Relaxed structures: Pna21 BiInO3(100) on Fd-3m MgAl2O4(110)

1 cell of BiInO3(100) on 1 of MgAl2O4(110), with [010] along [1-10]; the film is strained by +1.5% and −3.1% in the plane and +0.9% along its normal. The learned potential PET-MAD placed the film on the substrate, for up to three pairs of terminations. DFT then relaxed up to 6 Å on each side of the interface, with the rest of the substrate held and the rest of the film rigid, and the same atoms of each slab alone.

The interface (28 Al, 14 Bi, 14 In, 14 Mg and 98 O atoms), relaxed in r2SCAN+rVV10:
168
Lattice="5.7005 0 0 0 8.0617 0 0 0 53.76" pbc="T T F"
O 3.697 4.549 6.542
O 2.929 1.198 6.747
Al 3.006 3.001 6.875
Mg 2.95 5.984 7.74
O 1.476 2.97 7.804
Mg 5.477 4.125 7.793
O 1.402 7.169 7.95
Al 1.571 0.89 8.021
O 4.378 7.204 8.057
Al 4.166 0.88 8.163
O 4.21 2.736 8.206
O 0.067 0.906 9.081
Al 0.059 6.991 9.233
O 2.78 1.151 9.364
Al 2.868 3.035 9.508
O 2.862 4.902 9.489
O 0.004 5.119 9.462
Mg 0.008 1.99 10.745
O 1.563 3.14 10.803
Al 1.419 5.048 10.769
Al 4.286 5.063 10.783
O 1.259 6.923 10.774
O 4.456 6.942 10.794
Mg 2.849 7.974 10.849
O 4.139 3.13 10.855
O 2.85 4.93 12.057
O 0 5.147 12.057
Al 2.85 3.023 12.21
Al 0 7.054 12.21
O 0 0.899 12.363
O 2.85 1.116 12.363
Al 1.425 1.008 13.635
Al 4.275 1.008 13.635
O 1.578 2.915 13.635
O 4.122 2.915 13.635
Mg 0 4.031 13.635
Mg 2.85 6.046 13.635
O 1.272 7.162 13.635
O 4.429 7.162 13.635
O 0 0.899 14.907
O 2.85 1.116 14.907
Al 2.85 3.023 15.06
Al 0 7.054 15.06
O 2.85 4.93 15.214
O 0 5.147 15.214
Mg 2.85 0 16.485
Mg 0 2.015 16.485
O 1.578 3.131 16.485
O 4.122 3.131 16.485
Al 1.425 5.039 16.485
Al 4.275 5.039 16.485
O 1.272 6.946 16.485
O 4.429 6.946 16.485
O 2.85 4.93 17.757
O 0 5.147 17.757
Al 2.85 3.023 17.911
Al 0 7.054 17.911
O 0 0.899 18.064
O 2.85 1.116 18.064
Al 1.425 1.008 19.336
Al 4.275 1.008 19.336
O 1.578 2.915 19.336
O 4.122 2.915 19.336
Mg 0 4.031 19.336
Mg 2.85 6.046 19.336
O 1.272 7.162 19.336
O 4.429 7.162 19.336
O 0 0.899 20.608
O 2.85 1.116 20.608
Al 2.85 3.023 20.761
Al 0 7.054 20.761
O 2.85 4.93 20.914
O 0 5.147 20.914
Mg 5.699 2.01 22.197
O 1.577 3.127 22.164
O 4.13 3.132 22.165
Al 1.426 5.043 22.191
Al 4.283 5.04 22.193
O 1.267 6.943 22.179
O 4.432 6.938 22.217
Mg 2.851 8.056 22.192
O 2.857 4.921 23.439
Al 2.854 3.01 23.547
O 0.01 5.14 23.505
Al 0.019 7.045 23.654
O 5.667 0.891 23.774
O 2.872 1.128 23.763
O 1.361 7.226 24.947
Al 1.393 1.02 25.016
O 1.511 2.892 24.95
O 4.107 2.963 25.001
Mg 2.885 6.077 24.993
Al 4.299 1.003 25.075
O 4.493 7.135 25.148
Mg 5.694 4.098 25.181
Al 2.786 3.136 26.221
O 2.834 1.147 26.271
O 5.683 1.091 26.361
O 2.39 4.89 26.406
O 5.214 4.732 27.045
Bi 0.237 7.042 27.048
O 2.842 3.01 28.035
O 4.053 7.129 28.218
In 3.194 0.973 28.341
In 3.335 5.163 28.262
Bi 0.435 3.438 28.589
O 1.448 5.19 29.275
O 1.648 0.271 29.535
O 4.542 4.441 29.943
O 4.27 1.202 30.215
O 1.191 3.005 30.921
Bi 3.31 7.303 30.909
In 0.49 1.006 31.151
In 0.529 5.111 31.25
Bi 3.332 3.233 31.545
O 5.517 7.048 31.578
O 2.475 5.229 32.206
O 2.295 0.429 32.427
O 5.147 4.462 32.99
O 5.326 1.185 33.212
O 2.701 3.007 33.931
Bi 0.538 7.285 33.877
In 3.399 1.034 34.215
In 3.384 5.064 34.216
O 4.082 7.038 34.496
Bi 0.544 3.252 34.555
O 1.457 5.217 35.216
O 1.637 0.434 35.44
O 4.49 4.463 36.003
O 4.308 1.186 36.227
O 1.234 3.007 36.945
Bi 3.397 7.282 36.891
In 0.535 1.034 37.227
In 0.551 5.064 37.23
O 5.552 7.037 37.508
Bi 3.39 3.252 37.566
O 2.48 5.219 38.228
O 2.295 0.429 38.454
O 5.147 4.462 39.017
O 5.326 1.185 39.239
Bi 0.538 7.285 39.904
O 2.701 3.007 39.958
In 3.399 1.034 40.241
In 3.384 5.064 40.243
O 4.082 7.038 40.523
Bi 0.544 3.252 40.581
O 1.457 5.217 41.242
O 1.637 0.434 41.466
O 4.49 4.463 42.029
O 4.321 1.223 42.233
Bi 3.382 7.229 42.854
O 1.228 3.002 42.979
In 0.508 1.011 43.271
In 0.531 5.062 43.305
Bi 3.386 3.18 43.538
O 5.506 7.025 43.578
O 2.532 5.259 44.121
O 2.312 0.425 44.361
O 5.211 4.394 45.176
O 5.294 1.288 45.314
O 2.727 3.046 45.942
In 3.351 0.964 46.149
In 3.392 5.227 46.081
Bi 0.592 7.389 46.099
O 4.179 7.098 46.647
Bi 0.742 3.261 46.739
O 1.612 5.194 47.135
O 1.595 0.857 47.257

The strained slab of Pna21 BiInO3(100) alone (14 Bi, 14 In and 42 O atoms), relaxed in r2SCAN+rVV10:
70
Lattice="5.7005 0 0 0 8.0617 0 0 0 33.6" pbc="T T F"
O 5.19 4.875 6.765
O 5.163 1.164 6.885
Bi 0.337 7.304 7.301
O 2.605 3.067 7.38
In 3.389 1.192 7.947
Bi 0.495 3.36 7.924
In 3.437 4.99 7.88
O 4.056 7.073 8.083
O 1.498 5.311 8.731
O 1.575 0.368 8.862
O 4.465 4.463 9.668
O 4.247 1.218 9.898
O 1.267 2.997 10.448
Bi 3.388 7.213 10.496
In 0.54 1.036 10.726
In 0.566 5.043 10.757
O 5.543 7.035 11.041
Bi 3.389 3.207 11.169
O 2.455 5.25 11.798
O 2.288 0.428 11.999
O 5.139 4.46 12.563
O 5.319 1.184 12.785
Bi 0.531 7.284 13.449
O 2.694 3.006 13.503
In 3.392 1.033 13.787
In 3.376 5.063 13.789
Bi 0.537 3.251 14.127
O 4.074 7.036 14.069
O 1.45 5.216 14.788
O 1.63 0.432 15.012
O 4.483 4.462 15.575
O 4.3 1.185 15.799
O 1.226 3.006 16.518
Bi 3.389 7.281 16.463
In 0.527 1.033 16.799
In 0.543 5.063 16.803
Bi 3.382 3.25 17.139
O 5.544 7.036 17.081
O 2.473 5.218 17.8
O 2.288 0.428 18.026
O 5.139 4.46 18.589
O 5.319 1.184 18.811
O 2.694 3.006 19.53
Bi 0.531 7.284 19.476
In 3.392 1.033 19.814
In 3.376 5.063 19.815
O 4.074 7.036 20.095
Bi 0.537 3.251 20.154
O 1.45 5.216 20.815
O 1.63 0.432 21.038
O 4.483 4.462 21.602
O 4.314 1.222 21.805
Bi 3.374 7.228 22.426
O 1.221 3.001 22.551
In 0.501 1.01 22.843
In 0.524 5.061 22.877
Bi 3.378 3.179 23.11
O 5.499 7.024 23.151
O 2.524 5.258 23.693
O 2.305 0.424 23.933
O 5.203 4.392 24.748
O 5.286 1.287 24.886
O 2.719 3.044 25.515
In 3.343 0.962 25.721
In 3.385 5.226 25.653
Bi 0.585 7.388 25.671
O 4.172 7.096 26.219
Bi 0.734 3.26 26.311
O 1.604 5.192 26.707
O 1.587 0.856 26.829
